Relaxed structures from a DFT study of one Ti atom on free-standing graphene with a six-atom hole (one ring) whose 6 rim atoms each carry one F

They can include metastable forms and reference structures, such as a clean host or a free molecule. Learned potentials proposed many of the starting structures, and made any amorphous part.

A slab (C66F6Ti), relaxed in r2SCAN+rVV10:
73
Lattice="14.7285 0 0 -7.3642 12.7552 0 0 0 14" pbc="T T F"
F 12.934 0.967 5.501
F 1.533 0.861 5.949
F 7.349 11.012 6.04
C 12.262 1.424 6.637
C 2.556 1.467 6.558
C 7.362 9.812 6.627
C 0 7.094 6.745
C -1.226 7.799 6.748
C 1.226 7.796 6.743
C -1.222 9.212 6.746
C 3.699 0.717 6.822
C 2.472 2.835 6.796
C 1.229 3.549 6.826
C -1.231 4.983 6.824
C 1.226 4.97 6.765
C -0.001 5.677 6.771
C 2.457 5.67 6.81
C -2.46 7.092 6.799
C 2.455 7.084 6.785
C -3.684 7.796 6.834
C 3.681 7.787 6.84
C -3.675 9.213 6.786
C 1.223 9.21 6.761
C 3.672 9.203 6.826
C -2.45 9.92 6.763
C 0.001 9.92 6.756
C 2.451 9.918 6.815
C -2.446 11.334 6.778
C 0.001 11.342 6.806
C -1.223 12.051 6.824
C 6.141 0.708 6.95
C 12.257 2.842 6.894
C 3.69 3.545 6.947
C -1.239 3.568 6.915
C 3.681 4.963 6.939
C -2.462 5.68 6.857
C 6.139 9.191 6.871
C 8.588 9.201 6.864
C -4.9 9.921 6.88
C 4.902 9.907 6.921
C 2.443 11.33 6.877
C -3.67 12.042 6.862
C 1.221 12.05 6.88
C 8.586 0.712 6.983
C 11.044 0.72 7.027
C 4.916 1.424 6.958
C 7.361 1.419 7.006
C 9.808 1.425 7.02
C 4.913 2.838 6.99
C 9.807 2.84 7.018
C 0.001 2.955 7.02
C 6.139 3.547 7.044
C 11.037 3.552 6.996
C 11.043 4.968 6.982
C 4.905 5.667 7.003
C 9.816 5.675 7.021
C 4.903 7.08 6.965
C 7.363 7.08 7.023
C 9.82 7.087 6.97
C 6.136 7.782 6.992
C 8.587 7.789 6.992
C 3.663 12.041 7.017
C 7.36 2.838 7.051
C 8.586 3.546 7.052
C 6.135 4.959 7.053
C 8.587 4.962 7.061
C 7.362 5.663 7.058
C -4.822 11.294 7.087
C 4.801 11.265 7.144
F -0.024 1.654 7.529
F -5.873 11.915 7.648
F 5.913 11.913 7.707
Ti 12.86 1.11 8.499

A slab (C66F6Ti), relaxed in r2SCAN+rVV10:
73
Lattice="14.7285 0 0 -7.3642 12.7552 0 0 0 14" pbc="T T F"
F 1.388 0.803 5.906
F 13.338 0.802 5.906
C -2.46 7.083 5.949
C 0 7.089 5.868
C 2.459 7.083 5.946
C -1.23 7.794 5.864
C 1.228 7.794 5.863
C -1.226 9.211 5.87
C 1.224 9.21 5.867
C -0.001 9.923 5.865
F 7.362 11.151 5.905
C 0 11.343 5.949
C -2.465 5.671 6.041
C -0.001 5.676 5.971
C 2.462 5.671 6.037
C -3.686 7.787 6.041
C 3.683 7.786 6.037
C -2.451 9.918 5.972
C 2.448 9.917 5.97
C -1.223 12.053 6.041
C 1.22 12.053 6.041
C -1.231 4.976 6.053
C 1.231 4.976 6.053
C -3.671 9.201 6.053
C 3.67 9.201 6.052
C -2.44 11.333 6.054
C 2.439 11.332 6.053
C 6.141 0.709 6.211
C 8.586 0.709 6.21
C 7.362 1.418 6.245
C 12.199 1.46 6.249
C 3.684 4.966 6.21
C 11.042 4.964 6.21
C 4.908 5.669 6.245
C 9.816 5.669 6.245
C 4.905 7.081 6.209
C 9.821 7.081 6.21
C 3.695 0.711 6.342
C 11.031 0.71 6.337
C 4.921 1.423 6.32
C 9.803 1.422 6.319
C 2.526 1.46 6.254
C 2.463 2.848 6.339
C 4.914 2.838 6.326
C 7.362 2.837 6.306
C 9.812 2.838 6.326
C 12.265 2.847 6.337
C 6.14 3.547 6.312
C 8.585 3.546 6.311
C -1.235 3.581 6.32
C 1.234 3.584 6.324
C 3.691 3.553 6.319
C 11.034 3.553 6.319
C 6.137 4.959 6.306
C 8.588 4.96 6.306
C 7.362 5.664 6.311
C 7.363 7.079 6.325
C 6.132 7.781 6.318
C 8.592 7.781 6.32
C 6.129 9.197 6.338
C 8.596 9.199 6.341
C 7.362 9.836 6.253
C -4.881 9.895 6.324
C 4.877 9.894 6.323
C -3.647 12.034 6.324
C 3.645 12.033 6.319
C -0.001 3.038 6.619
C -4.734 11.236 6.62
C 4.733 11.236 6.618
F 0 1.987 7.545
F -5.647 11.763 7.541
F 5.643 11.761 7.544
Ti 14.725 0.001 8.137

A slab (C66F6Ti, net moment 2 μB), relaxed in r2SCAN+rVV10:
73
Lattice="14.7285 0 0 -7.3642 12.7552 0 0 0 14" pbc="T T F"
F 13.907 0.327 5.308
F 1.493 0.83 6.144
F 7.35 11.014 6.221
C 2.566 1.499 6.677
C -0.068 2.881 6.825
C 2.44 2.867 6.815
C 1.165 3.554 6.796
C -0.014 7.119 6.843
C -1.238 7.824 6.839
C -1.23 9.236 6.83
C 7.349 9.816 6.82
C -2.458 9.942 6.838
C -0.007 9.946 6.85
C -2.451 11.355 6.85
C 3.694 0.736 6.914
C -1.255 3.607 6.924
C -1.253 5.012 6.897
C 1.197 4.977 6.85
C -2.482 5.712 6.947
C -0.02 5.7 6.85
C 2.43 5.685 6.926
C -2.474 7.118 6.89
C 2.436 7.101 6.92
C -3.698 7.816 6.923
C 1.211 7.822 6.863
C -3.682 9.231 6.869
C 1.213 9.236 6.879
C -0.003 11.368 6.892
C -1.226 12.074 6.896
C 6.139 0.731 7.02
Ti 14.236 0.849 7.001
C 4.912 1.446 7.027
C 3.664 3.566 6.998
C 3.658 4.983 7.025
C 11.021 5.004 7.045
C 3.66 7.803 6.991
C 3.654 9.223 6.986
C 8.581 9.21 7.014
C -4.904 9.928 6.983
C 2.441 9.946 6.954
C 2.442 11.364 7.015
C -3.673 12.057 6.951
C 1.218 12.078 6.984
C 8.588 0.737 7.083
C 7.359 1.44 7.089
C 4.892 2.858 7.058
C 7.347 2.861 7.143
C 12.23 2.889 7.069
C 6.121 3.566 7.129
C 11.012 3.59 7.098
C 4.883 5.686 7.115
C 9.799 5.701 7.1
C 4.883 7.097 7.112
C 9.807 7.109 7.066
C 8.574 7.803 7.123
C 6.122 9.209 7.059
C 4.878 9.924 7.101
C 11.066 0.766 7.209
C 9.818 1.451 7.156
C 12.266 1.498 7.172
C 9.8 2.866 7.15
C 8.568 3.57 7.158
C 6.117 4.978 7.154
C 8.57 4.983 7.156
C 7.343 5.682 7.168
C 7.346 7.098 7.159
C 6.119 7.798 7.154
C -4.813 11.296 7.189
C 3.658 12.074 7.197
C 4.781 11.281 7.339
F -5.846 11.891 7.797
F 5.894 11.88 7.873
F 0.131 0.878 8.692

A slab (C66F6Ti, net moment 2 μB), relaxed in r2SCAN+rVV10:
73
Lattice="14.7285 0 0 -7.3642 12.7552 0 0 0 14" pbc="T T F"
F 0.845 0.339 5.31
F 13.25 0.842 6.122
F 7.392 11.012 6.179
C 12.174 1.503 6.656
C 0.079 2.885 6.838
C 12.299 2.871 6.805
C -1.155 3.558 6.799
C 0.025 7.122 6.846
C 1.248 7.827 6.84
C 1.241 9.238 6.822
C 3.693 9.232 6.847
C 7.39 9.817 6.78
C 0.017 9.949 6.843
C 2.469 9.944 6.82
C 2.461 11.357 6.828
C 11.046 0.739 6.888
C 1.265 3.61 6.947
C -1.186 4.98 6.854
C 1.263 5.015 6.916
C -2.42 5.688 6.921
C 0.031 5.703 6.86
C -2.425 7.104 6.912
C 2.485 7.12 6.894
C -1.201 7.825 6.859
C 3.709 7.818 6.913
C -1.202 9.239 6.872
C -2.43 9.949 6.944
C 4.915 9.929 6.949
C 0.014 11.371 6.886
C 1.236 12.077 6.883
C 3.685 12.059 6.92
C 8.601 0.733 7.009
Ti 0.503 0.856 7.002
C 9.828 1.449 7.01
C 9.847 2.861 7.048
C 11.075 3.568 6.988
C 11.082 4.986 7.017
C 2.493 5.715 6.963
C -3.65 7.806 6.974
C -3.643 9.226 6.968
C 6.159 9.211 6.98
C 8.617 9.21 7.026
C -2.432 11.367 7.011
C -1.207 12.081 6.985
C 6.152 0.739 7.089
C 7.38 1.442 7.09
C 2.509 2.892 7.095
C 7.393 2.863 7.146
C 3.727 3.592 7.122
C 8.618 3.569 7.125
C 3.718 5.007 7.062
C 8.623 4.98 7.147
C 4.94 5.703 7.106
C 9.856 5.689 7.103
C 4.932 7.112 7.057
C 7.393 7.101 7.14
C 9.856 7.1 7.093
C 6.165 7.805 7.102
C 8.62 7.801 7.129
C -4.868 9.925 7.075
C 3.673 0.768 7.221
C 2.474 1.501 7.192
C 4.921 1.453 7.17
C 4.939 2.869 7.168
C 6.171 3.573 7.169
C 6.17 4.985 7.161
C 7.396 5.684 7.161
C 4.825 11.298 7.151
C -3.649 12.076 7.195
C -4.773 11.282 7.321
F 5.862 11.891 7.755
F -5.891 11.874 7.851
F -0.126 0.865 8.69
